Relaxed structures from a DFT study of an O vacancy holding one H in amorphous In-Ga-Zn oxide (In:Ga:Zn = 2:3:1)

They can include metastable forms and reference structures, such as a clean host or a free molecule. Learned potentials proposed many of the starting structures, and made any amorphous part.

A periodic cell (Ga36HIn24O101Zn12, charge -1), relaxed in HSE06:
174
Lattice="12.9499 0 0 0 12.9499 0 0 0 12.9499" pbc="T T T"
O 11.757 9.667 0.014
O 0.132 6.94 0.115
In 11.621 3.176 0.155
O 7.905 6.365 0.231
Ga 0.316 12.825 0.438
O 0.258 1.827 0.52
Zn 9.983 10.341 0.454
O 4.991 0.767 0.646
O 6.294 8.799 0.604
Zn 9.576 5.61 0.824
O 6.758 11.374 0.952
In 6.531 5.134 1.255
O 1.525 11.59 1.309
O 3.087 5.463 1.362
O 10.087 2.007 1.467
O 2.66 2.494 1.499
O 9.506 11.948 1.511
Ga 8.329 2.49 1.604
In 12.262 8.439 1.601
In 3.001 0.235 1.655
O 5.462 3.364 1.687
O 12.618 4.298 1.665
In 1.099 5.821 1.783
O 1.839 8.189 1.753
Ga 7.808 12.446 1.938
O 12.145 12.579 1.928
O 10.432 6.853 1.969
In 3.96 7.756 2.072
Ga 6.573 9.841 2.14
O 8.264 4.248 2.224
O 10.268 9.539 2.267
O 7.409 1.155 2.492
Ga 10.924 0.828 2.602
Zn 5.472 1.222 2.644
In 0.734 2.619 2.551
O 5.634 6.461 2.556
In 3.692 3.929 2.732
O 4.46 12.36 2.835
O 4.95 9.498 2.895
O 7.741 8.46 3.013
O 0.062 6.976 3.141
Ga 9.54 8.074 3.093
O 1.555 0.785 3.17
O 0.009 9.653 3.288
Ga 9.654 11.06 3.259
In 0.682 11.715 3.309
O 7.675 11.191 3.387
O 11.997 2.025 3.545
Zn 11.438 5.97 3.522
O 1.67 4.217 3.634
H 2.627 9.809 3.648
Ga 1.503 8.378 3.693
Ga 3.92 10.889 3.847
Ga 6.713 7.163 3.856
O 3.051 7.318 3.946
O 10.199 12.727 3.975
O 4.369 2.015 4.055
Ga 8.5 4.268 4.109
O 9.266 2.509 4.431
O 8.09 6.092 4.476
O 4.417 4.645 4.611
O 10.285 4.908 4.63
O 10.624 7.598 4.568
Zn 2.745 1.012 4.703
O 2.419 11.903 4.702
O 10.062 10.175 4.806
In 11.188 3.033 5.101
O 7.05 3.443 5.058
Ga 5.247 3.143 5.24
In 11.95 9.35 5.215
Zn 6.857 11.685 5.169
O 5.789 7.644 5.347
O 4.997 11.057 5.357
O 12.572 11.571 5.354
Ga 1.451 4.265 5.489
In 4.005 6.432 5.545
O 0.878 8.533 5.53
Ga 10.994 12.579 5.648
Ga 8.082 1.991 5.739
Ga 9.497 6.607 5.716
O 6.978 0.555 5.857
O 2.146 2.623 5.966
O 12.605 4.27 6.066
O 2.019 5.865 6.228
O 11.279 1.327 6.298
O 8.637 8.204 6.308
Ga 9.386 9.979 6.513
Ga 6.82 8.498 6.636
O 7.539 10.405 6.584
In 1.375 12.013 6.609
Ga 1.147 7.377 6.9
O 5.238 2.715 7.03
Ga 4.317 10.769 7.015
O 10.042 11.755 7
O 11.14 9.398 7.276
Ga 1.644 1.538 7.377
O 8.825 2.477 7.385
O 9.773 6.027 7.419
O 2.598 10.486 7.42
Zn 5.899 0.835 7.487
O 4.515 5.952 7.549
O 12.383 6.96 7.527
O 5.373 9.335 7.618
Ga 12.226 5.105 7.721
Ga 4.99 4.211 8.125
O 5.159 12.071 8.122
In 10.861 1.912 8.238
O 6.956 7.394 8.203
Zn 6.681 10.804 8.304
O 2.198 7.784 8.359
O 0.163 1.795 8.543
In 11.413 11.183 8.519
Ga 8.692 6.956 8.584
O 0.449 11.641 8.607
O 11.216 3.919 8.737
O 0.798 4.846 8.729
O 2.85 1.154 8.797
Ga 7.767 2.723 8.89
Ga 11.539 8.011 8.884
O 3.425 3.914 9.014
In 4.988 7.735 8.955
O 7.113 0.992 9.078
O 6.534 4.097 9.133
In 2.555 5.828 9.124
O 10.918 0.188 9.298
O 9.676 8.444 9.257
In 2.05 9.832 9.407
O 7.998 10.952 9.638
O 12.608 9.32 9.665
Zn 0.244 3.354 9.822
In 1.105 0.231 9.905
Zn 4.324 12.735 9.922
Ga 3.251 2.489 10.127
O 8.592 5.924 10.123
O 3.976 9.148 10.079
O 9.052 2.966 10.162
O 4.511 6.123 10.236
O 11.601 6.599 10.23
O 2.634 11.768 10.319
Ga 7.497 12.635 10.338
Ga 9.177 9.779 10.433
In 10.309 4.784 10.474
O 10.682 10.888 10.641
O 4.744 1.631 10.743
In 6.617 5.656 10.655
O 1.455 2.15 10.839
O 6.506 7.838 11.026
O 1.839 6.215 11.123
O 5.913 12.099 11.08
Ga 10.774 12.872 11.093
O 8.86 0.167 11.447
O 12.399 4.299 11.413
Ga 0.011 6.075 11.39
Ga 12.476 10.17 11.373
O 1.37 9.708 11.602
O 12.614 12.236 11.672
O 10.884 1.658 11.794
Ga 9.063 2.061 11.761
In 4.896 9.06 11.915
O 3.298 3.473 11.98
In 3.621 5.572 12.18
O 8.88 9.275 12.163
O 5.703 4.764 12.297
Zn 2.427 11.277 12.265
In 5.316 2.583 12.546
O 9.917 4.251 12.515
Ga 7.587 8.026 12.532
O 2.222 0.388 12.642
Ga 1.986 2.261 12.66
Zn 1.802 8.148 12.684
O 7.603 2.429 12.832
Ga 5.432 12.086 12.845
O 3.742 7.617 12.873
O 4.174 10.771 12.858

A periodic cell (Ga36HIn24O101Zn12, charge +1), relaxed in r2SCAN:
174
Lattice="12.9499 0 0 0 12.9499 0 0 0 12.9499" pbc="T T T"
In 11.586 3.156 0.199
O 7.942 6.4 0.214
O 0.225 6.914 0.182
Zn 9.973 10.412 0.442
Ga 0.362 12.808 0.386
O 0.253 1.846 0.574
O 5.017 0.764 0.67
O 6.268 8.79 0.662
Zn 9.595 5.62 0.808
O 6.788 11.387 0.914
In 6.57 5.156 1.235
O 1.583 11.48 1.218
O 3.076 5.55 1.393
O 10.133 2.008 1.506
In 12.154 8.379 1.533
O 9.537 12.022 1.528
In 3.073 0.188 1.645
O 2.625 2.502 1.55
Ga 8.376 2.502 1.608
H 1.957 9.681 1.561
O 5.479 3.39 1.673
O 1.945 8.705 1.704
In 1.057 5.574 1.769
O 12.39 4.287 1.871
O 10.462 6.889 1.932
Ga 7.804 12.488 1.914
O 12.227 12.535 1.895
In 4.038 7.806 2.03
O 8.307 4.274 2.204
O 10.218 9.556 2.234
Ga 6.577 9.886 2.169
O 7.438 1.191 2.517
Ga 10.925 0.722 2.559
In 0.759 2.465 2.643
O 5.643 6.469 2.554
Zn 5.514 1.297 2.671
In 3.718 3.966 2.739
O 4.897 9.589 2.877
O 0.175 6.943 3.049
O 7.733 8.471 3.04
O 4.477 12.495 2.999
Ga 9.538 8.087 3.12
O 12.901 9.55 3.248
In 0.748 11.59 3.224
O 1.708 0.614 3.299
Zn 11.484 5.827 3.34
Ga 9.602 11.041 3.272
O 7.635 11.21 3.362
O 12.036 1.849 3.604
O 1.632 4.208 3.614
Ga 1.373 8.293 3.726
Ga 3.871 10.92 3.823
Ga 6.734 7.138 3.864
O 3.048 7.544 3.898
O 4.417 2.183 4.024
O 10.198 12.678 3.979
Ga 8.522 4.267 4.093
O 9.275 2.494 4.411
O 8.14 6.109 4.477
O 10.702 7.538 4.519
O 4.449 4.784 4.585
O 10.312 4.899 4.57
Zn 2.889 1.231 4.746
O 9.939 10.048 4.776
In 11.21 3.021 5.063
O 7.077 3.484 5.066
In 11.864 9.301 5.19
O 12.552 11.538 5.245
Zn 6.814 11.699 5.152
Ga 5.265 3.288 5.261
O 5.801 7.666 5.339
O 4.932 11.124 5.356
Ga 1.393 4.395 5.49
In 3.977 6.544 5.535
O 0.889 8.688 5.568
Ga 11.009 12.623 5.638
Ga 8.079 1.988 5.719
Ga 9.611 6.541 5.689
O 6.958 0.561 5.84
O 2.289 2.908 6.024
O 12.556 4.344 6.056
O 1.965 6.041 6.098
O 2.355 0.298 6.306
O 11.317 1.342 6.308
O 8.721 8.095 6.478
Ga 9.381 9.983 6.54
O 7.534 10.35 6.524
In 1.307 11.523 6.472
Ga 6.855 8.446 6.657
Ga 1.135 7.479 6.934
O 5.216 2.75 7.022
Ga 4.349 10.778 7.032
O 10.029 11.79 6.966
O 11.141 9.446 7.256
Ga 1.946 1.773 7.413
O 8.833 2.494 7.366
O 9.962 5.941 7.403
O 2.659 10.305 7.408
Zn 5.852 0.852 7.452
O 12.379 7.063 7.528
O 4.429 5.967 7.555
O 5.409 9.322 7.621
Ga 12.099 5.196 7.703
Ga 4.957 4.23 8.144
O 5.184 12.065 8.125
In 10.834 1.94 8.226
O 6.962 7.303 8.206
Zn 6.703 10.79 8.272
O 0.346 1.831 8.392
O 2.19 7.806 8.402
O 0.452 11.736 8.36
Ga 8.768 6.971 8.477
In 11.412 11.218 8.5
O 0.742 4.943 8.694
O 11.299 3.887 8.81
O 2.971 1.16 8.856
Ga 7.748 2.737 8.865
Ga 11.574 8.058 8.927
O 7.083 1.008 9.037
O 3.374 3.89 9.017
In 4.997 7.741 8.965
O 6.517 4.106 9.13
In 2.548 5.834 9.113
O 11.116 0.247 9.318
O 9.713 8.456 9.255
In 2.069 9.784 9.44
O 12.642 9.433 9.619
O 8.04 10.971 9.568
In 1.074 0.274 9.77
Zn 0.276 3.39 9.752
Zn 4.311 12.756 9.88
O 8.648 5.934 10.037
O 9.062 2.951 10.128
O 4 9.172 10.097
Ga 3.269 2.505 10.205
O 4.523 6.112 10.226
O 11.636 6.647 10.273
O 2.575 11.777 10.261
Ga 7.48 12.638 10.275
Ga 9.175 9.792 10.423
In 10.325 4.785 10.491
In 6.674 5.696 10.615
O 10.679 10.917 10.618
O 4.767 1.633 10.799
O 1.428 2.163 10.838
O 6.524 7.876 11.036
O 5.901 12.069 11.022
O 1.863 6.29 11.14
Ga 10.779 12.872 11.088
O 8.853 0.162 11.382
Ga 0.037 6.065 11.401
Ga 12.491 10.21 11.371
O 12.448 4.296 11.474
O 1.38 9.69 11.6
O 12.643 12.228 11.637
Ga 9.05 2.046 11.727
O 10.873 1.643 11.819
In 4.928 9.113 11.924
O 3.281 3.494 12.021
In 3.674 5.586 12.172
O 8.854 9.349 12.169
Zn 2.454 11.299 12.184
O 5.742 4.785 12.273
O 9.898 4.247 12.513
Zn 1.829 8.056 12.533
In 5.367 2.597 12.562
Ga 7.592 8.071 12.557
O 2.21 0.409 12.676
Ga 1.955 2.285 12.678
O 7.624 2.412 12.843
Ga 5.469 12.117 12.798
O 3.748 7.641 12.868
O 11.723 9.668 12.926
O 4.176 10.824 12.878

A periodic cell (Ga36HIn24O101Zn12, charge +1), relaxed in HSE06:
174
Lattice="12.9499 0 0 0 12.9499 0 0 0 12.9499" pbc="T T T"
In 11.615 3.124 0.159
O 0.213 6.905 0.189
O 7.942 6.403 0.266
Zn 9.971 10.384 0.43
Ga 0.361 12.775 0.389
O 0.267 1.783 0.54
O 6.282 8.801 0.645
O 5.017 0.759 0.669
Zn 9.605 5.619 0.831
O 6.772 11.393 0.918
O 1.582 11.467 1.214
In 6.569 5.153 1.26
O 3.057 5.535 1.403
O 10.148 1.991 1.491
O 2.633 2.475 1.541
In 12.145 8.376 1.533
O 9.528 11.999 1.508
In 3.065 0.187 1.645
Ga 8.397 2.497 1.606
H 1.947 9.663 1.572
O 5.466 3.401 1.674
O 1.933 8.691 1.708
O 12.508 4.181 1.765
In 1.043 5.565 1.765
Ga 7.807 12.482 1.904
O 12.242 12.519 1.915
O 10.475 6.894 1.968
In 4.02 7.798 2.053
O 8.305 4.262 2.211
O 10.218 9.552 2.23
Ga 6.564 9.89 2.157
O 7.44 1.186 2.489
Ga 10.96 0.735 2.561
In 0.761 2.458 2.603
O 5.643 6.485 2.551
Zn 5.515 1.288 2.669
In 3.705 3.952 2.736
O 4.882 9.591 2.857
O 7.721 8.486 3.038
O 4.461 12.493 2.989
O 0.18 6.921 3.059
Ga 9.521 8.103 3.119
Ga 9.611 11.061 3.247
In 0.786 11.568 3.225
O 1.705 0.616 3.29
O 12.895 9.53 3.251
O 7.638 11.218 3.354
Zn 11.473 5.973 3.504
O 12.049 1.876 3.596
O 1.642 4.183 3.61
Ga 1.36 8.285 3.741
Ga 3.854 10.92 3.809
Ga 6.725 7.157 3.865
O 3.041 7.555 3.916
O 4.425 2.189 4.025
O 10.213 12.695 3.961
Ga 8.537 4.282 4.096
O 9.279 2.514 4.422
O 8.136 6.122 4.451
O 4.435 4.786 4.58
O 10.316 4.907 4.597
O 10.659 7.575 4.553
Zn 2.876 1.242 4.739
O 9.974 10.105 4.76
In 11.216 3.03 5.047
O 7.086 3.508 5.066
Zn 6.792 11.726 5.139
Ga 5.275 3.301 5.25
In 11.861 9.332 5.2
O 5.786 7.666 5.34
O 4.906 11.123 5.346
O 12.573 11.541 5.255
Ga 1.422 4.383 5.471
In 3.976 6.538 5.54
O 0.846 8.643 5.573
Ga 11.019 12.628 5.619
Ga 8.081 2.014 5.725
Ga 9.521 6.604 5.724
O 6.957 0.592 5.829
O 2.305 2.906 6.034
O 12.587 4.327 6.045
O 1.969 6.032 6.102
O 2.346 0.305 6.308
O 11.321 1.353 6.288
O 8.659 8.192 6.352
Ga 9.36 10.015 6.5
O 7.515 10.413 6.525
In 1.296 11.552 6.503
Ga 6.833 8.493 6.638
Ga 1.107 7.448 6.941
O 10.049 11.796 6.95
O 5.232 2.783 7.013
Ga 4.339 10.785 7.028
O 11.114 9.442 7.251
Zn 5.863 0.869 7.446
Ga 1.956 1.776 7.416
O 8.838 2.488 7.376
O 9.815 5.993 7.416
O 2.645 10.319 7.411
O 12.351 7.003 7.544
O 4.439 5.989 7.567
O 5.396 9.336 7.625
Ga 12.206 5.136 7.715
Ga 4.97 4.247 8.142
O 5.174 12.08 8.109
In 10.848 1.938 8.201
O 6.973 7.364 8.197
Zn 6.696 10.818 8.267
O 0.36 1.822 8.401
O 2.137 7.793 8.415
O 0.426 11.749 8.371
In 11.4 11.21 8.491
Ga 8.724 6.953 8.567
O 0.805 4.906 8.712
O 11.291 3.895 8.777
O 2.985 1.175 8.856
Ga 7.758 2.748 8.87
Ga 11.553 8.034 8.932
O 7.086 1.024 9.038
O 3.407 3.91 9.039
In 5.045 7.739 8.984
O 6.53 4.125 9.126
In 2.576 5.851 9.142
O 11.081 0.248 9.291
O 9.7 8.441 9.268
In 2.091 9.758 9.44
O 12.617 9.416 9.612
O 8.022 10.972 9.581
In 1.112 0.264 9.757
Zn 0.297 3.362 9.774
Zn 4.323 12.765 9.877
O 9.056 2.976 10.142
O 8.624 5.926 10.113
O 4.004 9.128 10.105
Ga 3.289 2.517 10.209
O 4.522 6.118 10.248
O 2.584 11.759 10.234
O 11.634 6.625 10.283
Ga 7.483 12.65 10.273
Ga 9.17 9.799 10.416
In 10.329 4.781 10.487
O 10.672 10.92 10.599
In 6.652 5.658 10.657
O 4.779 1.656 10.813
O 1.46 2.129 10.835
O 6.514 7.838 11.05
O 5.906 12.103 11.022
Ga 10.783 12.873 11.063
O 1.86 6.284 11.16
O 8.859 0.169 11.369
O 12.465 4.276 11.441
Ga 0.035 6.048 11.412
Ga 12.488 10.199 11.357
O 1.38 9.677 11.575
O 12.634 12.206 11.639
Ga 9.051 2.042 11.721
O 10.871 1.639 11.797
In 4.92 9.074 11.939
O 3.273 3.491 12.029
In 3.663 5.573 12.196
O 8.851 9.329 12.151
Zn 2.459 11.288 12.167
O 5.729 4.783 12.306
O 9.958 4.272 12.518
Zn 1.822 8.049 12.538
In 5.365 2.592 12.583
Ga 7.596 8.053 12.556
O 2.24 0.375 12.67
Ga 1.972 2.244 12.673
O 7.641 2.428 12.843
O 4.189 10.807 12.834
Ga 5.464 12.113 12.792
O 3.743 7.623 12.896
O 11.726 9.642 12.912

A periodic cell (Ga36HIn24O101Zn12, charge +1), relaxed in r2SCAN:
174
Lattice="12.9499 0 0 0 12.9499 0 0 0 12.9499" pbc="T T T"
In 11.598 3.19 0.206
O 7.894 6.396 0.203
O 0.201 6.947 0.176
Ga 0.324 12.859 0.339
Zn 9.944 10.425 0.424
O 0.258 1.866 0.57
O 5.01 0.734 0.704
O 6.207 8.769 0.692
Zn 9.554 5.617 0.804
O 6.72 11.366 0.963
O 1.523 11.556 1.14
In 6.543 5.131 1.252
O 3.127 5.52 1.408
O 10.117 2.033 1.501
In 12.062 8.351 1.519
O 9.481 12.003 1.515
In 3.03 0.189 1.586
O 2.633 2.473 1.561
Ga 8.359 2.499 1.608
O 5.47 3.351 1.688
In 1.097 5.675 1.781
O 12.148 12.543 1.821
O 12.456 4.315 1.852
O 10.425 6.866 1.945
In 4.085 7.773 1.934
O 2.045 8.289 1.894
Ga 7.763 12.475 1.929
O 8.275 4.267 2.221
O 10.16 9.535 2.212
Ga 6.557 9.863 2.21
Ga 10.911 0.751 2.549
O 7.43 1.184 2.525
Zn 5.515 1.389 2.633
O 5.628 6.463 2.566
In 0.782 2.476 2.663
In 3.704 3.933 2.771
O 4.865 9.57 2.923
O 0.137 6.896 3.149
Ga 9.508 8.078 3.138
O 7.699 8.45 3.065
In 0.666 11.567 3.106
O 4.314 12.604 3.144
O 12.854 9.542 3.168
O 1.646 0.559 3.252
Ga 9.589 11.042 3.253
Zn 11.48 5.786 3.353
O 7.613 11.196 3.381
O 12.024 1.878 3.573
O 1.662 4.202 3.642
Ga 1.353 8.313 3.647
Ga 3.794 10.92 3.833
Ga 6.713 7.108 3.895
O 4.417 2.18 4.043
O 10.197 12.678 3.953
Ga 8.492 4.242 4.116
O 3.229 7.75 4.194
H 3.786 8.542 4.31
O 9.262 2.477 4.419
O 8.112 6.083 4.503
O 10.675 7.536 4.52
Zn 3.131 0.818 4.558
O 4.524 4.779 4.582
O 10.285 4.889 4.581
O 9.947 10.056 4.756
In 11.2 3.016 5.055
O 7.058 3.45 5.095
In 11.863 9.285 5.166
O 12.566 11.52 5.186
Zn 6.795 11.685 5.171
Ga 5.234 3.247 5.317
O 5.793 7.653 5.372
O 4.904 11.103 5.359
Ga 1.411 4.387 5.522
O 0.895 8.697 5.496
Ga 11.024 12.605 5.605
Ga 8.076 1.966 5.74
In 4.055 6.415 5.694
Ga 9.596 6.537 5.696
O 6.955 0.537 5.865
O 12.555 4.343 6.027
O 1.986 6.074 6.035
O 2.36 0.344 6.216
O 2.459 3.094 6.192
O 11.341 1.323 6.273
O 8.72 8.111 6.436
In 1.311 11.562 6.432
Ga 9.384 9.982 6.52
O 7.533 10.353 6.534
Ga 6.872 8.447 6.668
Ga 1.157 7.496 6.883
O 10.038 11.785 6.939
Ga 4.34 10.746 7.049
O 5.265 2.717 7.079
O 11.147 9.443 7.242
Ga 1.997 1.807 7.359
O 8.863 2.469 7.374
O 9.96 5.957 7.413
O 2.632 10.318 7.396
Zn 5.868 0.824 7.49
O 12.396 7.075 7.478
O 5.414 9.3 7.63
Ga 12.117 5.207 7.676
O 4.472 5.907 7.655
O 5.175 12.041 8.138
In 10.91 1.94 8.194
Ga 4.987 4.162 8.231
O 6.996 7.305 8.211
O 0.368 1.848 8.338
Zn 6.703 10.785 8.281
O 0.42 11.788 8.287
O 2.196 7.796 8.372
Ga 8.787 6.957 8.519
In 11.405 11.226 8.487
O 0.774 4.934 8.614
O 2.962 1.135 8.834
O 11.313 3.9 8.785
Ga 7.795 2.711 8.883
Ga 11.596 8.075 8.888
In 5.068 7.744 9.036
O 7.101 0.993 9.061
O 3.406 3.881 9.099
In 2.563 5.823 9.106
O 6.559 4.073 9.19
O 9.727 8.458 9.248
O 11.118 0.255 9.313
In 2.056 9.749 9.437
O 12.662 9.461 9.594
O 8.043 10.964 9.571
In 1.062 0.284 9.72
Zn 0.3 3.421 9.717
Zn 4.284 12.712 9.884
O 9.095 2.951 10.149
O 8.664 5.939 10.084
O 4.01 9.207 10.065
Ga 3.251 2.457 10.215
O 11.668 6.668 10.232
O 2.531 11.751 10.243
O 4.561 6.11 10.258
Ga 7.489 12.623 10.296
Ga 9.175 9.78 10.422
In 10.354 4.778 10.493
O 10.673 10.911 10.602
In 6.695 5.667 10.674
O 4.744 1.575 10.813
O 1.402 2.184 10.814
O 6.504 7.899 11.034
O 5.906 12.033 11.03
O 1.862 6.167 11.105
Ga 10.781 12.882 11.082
O 8.862 0.16 11.399
Ga 0.051 6.098 11.394
Ga 12.478 10.21 11.367
O 12.41 4.329 11.451
O 1.354 9.671 11.626
O 12.628 12.233 11.606
O 10.884 1.639 11.848
Ga 9.064 2.051 11.751
In 4.891 9.138 11.91
O 3.294 3.466 12.039
In 3.639 5.581 12.158
O 8.811 9.354 12.168
Zn 2.401 11.303 12.181
O 5.722 4.76 12.301
O 9.883 4.242 12.525
O 2.228 0.446 12.598
In 5.343 2.575 12.56
Ga 7.55 8.081 12.57
Ga 1.944 2.301 12.668
O 7.608 2.399 12.843
O 3.706 7.653 12.797
Zn 1.794 8.239 12.834
Ga 5.45 12.104 12.793
O 11.678 9.658 12.905
O 4.136 10.835 12.879

A periodic cell (Ga36HIn24O101Zn12, charge +1), relaxed in HSE06:
174
Lattice="12.9499 0 0 0 12.9499 0 0 0 12.9499" pbc="T T T"
In 11.639 3.15 0.151
O 0.185 6.944 0.185
O 7.911 6.407 0.279
Ga 0.309 12.811 0.345
Zn 9.934 10.405 0.414
O 0.277 1.778 0.524
O 5.022 0.733 0.699
O 6.221 8.776 0.681
Zn 9.579 5.618 0.842
O 6.702 11.37 0.972
O 1.525 11.552 1.13
In 6.551 5.129 1.272
O 3.116 5.509 1.418
O 10.139 2.011 1.48
O 2.647 2.446 1.547
In 12.045 8.356 1.509
O 9.467 11.988 1.5
In 3.026 0.192 1.58
Ga 8.389 2.494 1.606
O 5.46 3.364 1.686
O 12.625 4.188 1.701
In 1.088 5.665 1.77
O 12.158 12.508 1.849
O 2.034 8.263 1.907
Ga 7.759 12.471 1.924
O 10.449 6.881 1.998
In 4.063 7.753 1.953
O 8.279 4.254 2.23
O 10.156 9.538 2.209
Ga 6.541 9.863 2.201
Ga 10.947 0.757 2.548
O 7.435 1.184 2.5
Zn 5.518 1.396 2.62
In 0.788 2.471 2.614
O 5.628 6.475 2.563
In 3.694 3.921 2.767
O 4.847 9.563 2.909
O 7.687 8.466 3.071
In 0.712 11.537 3.107
O 4.297 12.6 3.129
O 1.64 0.559 3.233
O 0.163 6.851 3.176
Ga 9.493 8.107 3.15
O 12.845 9.514 3.166
Ga 9.594 11.064 3.232
O 7.611 11.204 3.376
O 12.037 1.908 3.554
O 1.677 4.17 3.641
Zn 11.463 5.967 3.568
Ga 1.34 8.294 3.658
Ga 3.776 10.92 3.811
Ga 6.704 7.124 3.897
O 10.209 12.694 3.939
O 4.425 2.182 4.04
Ga 8.504 4.255 4.121
O 3.217 7.753 4.213
H 3.777 8.538 4.32
O 9.27 2.495 4.43
Zn 3.112 0.828 4.542
O 8.103 6.092 4.488
O 4.51 4.777 4.58
O 10.281 4.898 4.624
O 10.633 7.572 4.57
O 9.969 10.096 4.737
In 11.21 3.026 5.035
O 7.068 3.466 5.094
In 11.862 9.324 5.18
O 12.581 11.521 5.198
Zn 6.77 11.709 5.16
Ga 5.247 3.254 5.303
O 4.87 11.103 5.347
O 5.778 7.649 5.376
Ga 1.438 4.375 5.501
O 0.856 8.655 5.501
Ga 11.032 12.613 5.588
Ga 8.083 1.987 5.745
In 4.052 6.406 5.697
Ga 9.504 6.588 5.741
O 6.956 0.564 5.854
O 12.582 4.33 6.016
O 1.989 6.064 6.043
O 2.339 0.358 6.211
O 2.468 3.101 6.214
O 11.35 1.335 6.253
O 8.656 8.193 6.335
Ga 9.36 10.011 6.483
O 7.511 10.404 6.536
In 1.298 11.593 6.464
Ga 6.843 8.489 6.657
Ga 1.133 7.469 6.89
O 10.051 11.79 6.916
Ga 4.324 10.758 7.044
O 5.276 2.744 7.067
O 11.117 9.443 7.237
Ga 2 1.814 7.364
O 8.87 2.464 7.382
O 9.829 6.005 7.437
O 2.614 10.336 7.401
Zn 5.882 0.842 7.484
O 12.374 7.027 7.5
O 5.392 9.316 7.632
Ga 12.205 5.157 7.686
O 4.481 5.926 7.66
O 5.164 12.057 8.121
In 10.929 1.941 8.169
Ga 4.993 4.175 8.22
O 6.997 7.368 8.215
Zn 6.69 10.806 8.28
O 0.388 11.811 8.296
O 0.374 1.84 8.351
O 2.158 7.782 8.381
In 11.388 11.223 8.474
O 0.824 4.904 8.636
Ga 8.743 6.95 8.602
O 2.973 1.148 8.832
O 11.299 3.909 8.754
Ga 7.806 2.725 8.884
Ga 11.578 8.053 8.9
In 5.087 7.741 9.042
O 7.108 1.009 9.061
O 3.432 3.897 9.113
In 2.582 5.833 9.136
O 6.567 4.093 9.174
O 11.062 0.255 9.279
O 9.718 8.448 9.265
In 2.071 9.723 9.442
O 12.652 9.443 9.587
O 8.023 10.966 9.583
In 1.104 0.276 9.71
Zn 0.315 3.398 9.739
Zn 4.296 12.722 9.884
O 4.01 9.163 10.08
Ga 3.272 2.469 10.216
O 9.077 2.985 10.169
O 8.638 5.935 10.152
O 11.662 6.654 10.25
O 2.539 11.732 10.211
O 4.552 6.117 10.273
Ga 7.492 12.637 10.292
Ga 9.17 9.789 10.417
In 10.354 4.779 10.493
O 10.669 10.913 10.577
In 6.668 5.638 10.693
O 4.766 1.603 10.815
O 1.435 2.152 10.81
O 5.911 12.069 11.03
O 1.859 6.161 11.127
O 6.497 7.858 11.057
Ga 10.782 12.883 11.052
O 8.867 0.166 11.387
O 12.424 4.309 11.406
Ga 0.047 6.082 11.404
Ga 12.478 10.201 11.351
O 1.353 9.662 11.614
O 12.616 12.213 11.604
Ga 9.064 2.046 11.743
O 10.882 1.639 11.813
In 4.888 9.095 11.924
O 3.294 3.461 12.044
In 3.633 5.566 12.178
O 8.805 9.339 12.153
Zn 2.414 11.298 12.162
O 5.719 4.764 12.326
O 9.953 4.274 12.539
O 2.295 0.41 12.579
In 5.344 2.575 12.572
Ga 7.557 8.061 12.577
Ga 1.969 2.25 12.659
O 7.629 2.419 12.846
O 3.705 7.634 12.821
Zn 1.789 8.227 12.835
O 4.152 10.814 12.838
Ga 5.446 12.099 12.788
O 11.675 9.643 12.888
